Relaxed surfaces of MgAgSe2Cs3I2 (I-4m2)

Miller indices refer to the conventional cell with roughly a = 4.5 Å, c = 33.0 Å. A slab's termination, or an adsorbate's site, needn't be the most stable one. Unless it was free, the lattice is the bulk crystal's, which may come from another functional.

A (107) slab (4 Ag, 12 Cs, 8 I, 4 Mg and 8 Se atoms), relaxed in r2SCAN with the first 18 atoms held:
36
Lattice="4.4652 0 0 -2.2326 22.9144 0 0 0 27.8093" pbc="T T F"
Mg 2.233 19.869 11.456
Se 2.233 17.247 12.063
I 2.233 10.891 12.241
Cs 0 14.136 12.214
Cs 0 1.165 12.33
I 2.233 4.41 12.302
Cs 0 7.651 12.272
Se 0 20.969 12.481
Ag 0 18.346 13.088
Mg 2.233 16.824 14.721
Se 2.233 14.202 15.328
Cs 0 4.605 15.537
I 2.233 7.846 15.507
Cs 0 11.09 15.48
I 2.233 1.364 15.568
Cs 2.233 21.034 15.595
Se 0 17.923 15.746
Ag 0 15.301 16.354
Mg 2.233 22.693 8.489
Se 2.233 1.021 8.769
Se 2.233 20.167 8.834
I 2.233 7.535 8.943
I 2.233 13.991 8.866
Cs 0 4.422 9.118
Cs 0 10.82 9.069
Cs 0 17.116 9.055
Ag 0 21.355 9.854
Mg 2.233 13.782 18.023
Se 2.233 11.136 18.432
Cs 0 8.109 18.706
Cs 0 1.469 18.822
I 2.233 4.707 18.773
I 0 21.162 18.85
Cs 2.233 17.885 18.854
Se 0 14.894 19.01
Ag 0 12.203 19.121

A (001) slab (2 Ag, 6 Cs, 4 I, 2 Mg and 4 Se atoms), relaxed in r2SCAN:
18
Lattice="6.3147 0 0 0 6.3147 0 0 0 33.1381" pbc="T T F"
Cs 1.579 1.579 8.685
I 4.736 1.579 10.541
I 1.579 4.736 10.543
Cs 4.736 4.736 12.777
Cs 1.579 1.579 13.005
Se 4.736 1.579 15.063
Se 1.579 4.736 15.076
Ag 3.164 0 16.569
Mg 6.304 0 16.569
Mg 3.168 3.157 16.569
Ag 6.308 3.157 16.569
Se 1.579 1.579 18.062
Se 4.736 4.736 18.075
Cs 1.579 4.736 20.133
Cs 4.736 1.579 20.361
I 1.579 1.579 22.595
I 4.736 4.736 22.597
Cs 1.579 4.736 24.453

A (1 1 14) slab (6 Ag, 18 Cs, 12 I, 6 Mg and 12 Se atoms), relaxed in r2SCAN with the first 18 atoms held:
54
Lattice="6.3147 0 0 0 27.7363 0 0 0 26.4064" pbc="T T F"
Se 1.579 15.568 12.005
Cs 1.579 3.866 12.249
I 1.579 7.802 12.214
Cs 1.579 11.74 12.182
Ag 0 17.734 12.249
Mg 3.157 17.734 12.249
Cs 1.579 23.729 12.317
I 1.579 27.667 12.285
Se 1.579 19.901 12.494
Se 4.736 13.052 13.913
I 4.736 5.286 14.122
Cs 4.736 9.224 14.09
Cs 4.736 1.35 14.157
Mg 0 15.218 14.157
Ag 3.157 15.218 14.157
Cs 4.736 21.213 14.224
I 4.736 25.151 14.193
Se 4.736 17.385 14.401
Se 1.395 20.637 8.219
I 1.571 13.146 8.322
I 1.587 5.305 8.403
Cs 1.579 9.282 8.411
Cs 1.56 16.972 8.374
Cs 1.614 1.32 8.521
Se 1.896 24.904 8.616
Mg 2.915 22.638 8.756
Ag 0.117 23.121 8.944
Se 4.711 17.973 10.087
I 4.735 10.247 10.249
Ag 3.06 20.057 10.222
I 4.756 2.355 10.31
Cs 4.741 6.288 10.324
Cs 4.725 14.151 10.291
Mg 6.249 20.162 10.316
Cs 4.806 26.143 10.446
Se 4.68 22.289 10.62
Se 1.523 10.664 15.787
Cs 1.648 6.81 15.961
I 1.599 2.861 16.096
Mg 3.092 12.791 16.09
Cs 1.567 18.801 16.115
Cs 1.583 26.664 16.083
Ag 6.217 12.895 16.185
I 1.578 22.706 16.157
Se 1.553 14.98 16.319
Ag 3.274 9.831 17.462
Mg 6.072 10.315 17.651
Se 5.053 8.048 17.79
Cs 4.771 3.896 17.886
Cs 4.717 15.98 18.033
Cs 4.736 23.671 17.995
I 4.744 27.648 18.004
I 4.728 19.807 18.084
Se 4.552 12.316 18.187

A (105) slab (6 Ag, 18 Cs, 12 I, 6 Mg and 12 Se atoms), relaxed in r2SCAN with the first 20 atoms held:
54
Lattice="8.9303 0 0 -2.2326 20.1356 0 0 0 27.5285" pbc="T T F"
I 2.233 1.503 11.906
I 6.698 1.503 11.906
Cs 2.233 18.445 12.462
Cs 6.698 18.445 12.462
I 0 15.252 13.017
I 4.465 15.252 13.017
Mg 2.233 7.759 13.391
Mg 6.698 7.759 13.391
Cs 2.233 12.055 13.57
Cs 6.698 12.055 13.57
Se 0 9.01 14.224
Se 4.465 9.01 14.224
Se 2.233 5.27 14.415
Se 6.698 5.27 14.415
Cs 0 2.224 15.069
Cs 4.465 2.224 15.069
Ag 0 6.521 15.249
Ag 4.465 6.521 15.249
I 0 19.163 15.622
I 4.465 19.163 15.622
I 2.233 3.615 8.146
Cs 0.063 0.651 8.848
Cs 4.403 0.651 8.848
I 0 17.693 9.201
I 4.465 17.716 9.2
Cs 2.234 14.63 9.906
Cs 6.695 14.627 9.906
Mg 2.243 10.121 9.991
Mg 6.708 10.104 9.99
Se 0.006 11.39 10.068
Se 4.48 11.39 10.07
Se 2.236 7.711 10.76
Se 6.702 7.682 10.751
Cs 0.084 4.791 11.33
Cs 4.385 4.791 11.331
Ag -0.001 9.03 11.573
Ag 4.475 9.029 11.575
Cs 2.331 15.804 16.462
Cs 6.598 15.804 16.462
I 4.465 12.611 16.678
I 0 12.695 16.723
Mg 2.233 5.369 17.125
Mg 6.697 5.379 17.118
Cs 2.224 9.522 17.318
Cs 6.706 9.523 17.317
Se 0.001 6.63 17.93
Se 4.464 6.634 17.93
Se 2.234 2.84 17.983
Se 6.697 2.861 17.975
Ag 0.006 4.019 18.476
Ag 4.459 4.023 18.477
Cs 4.537 0.102 18.681
Cs 8.859 0.102 18.68
I 4.465 17.186 19.426
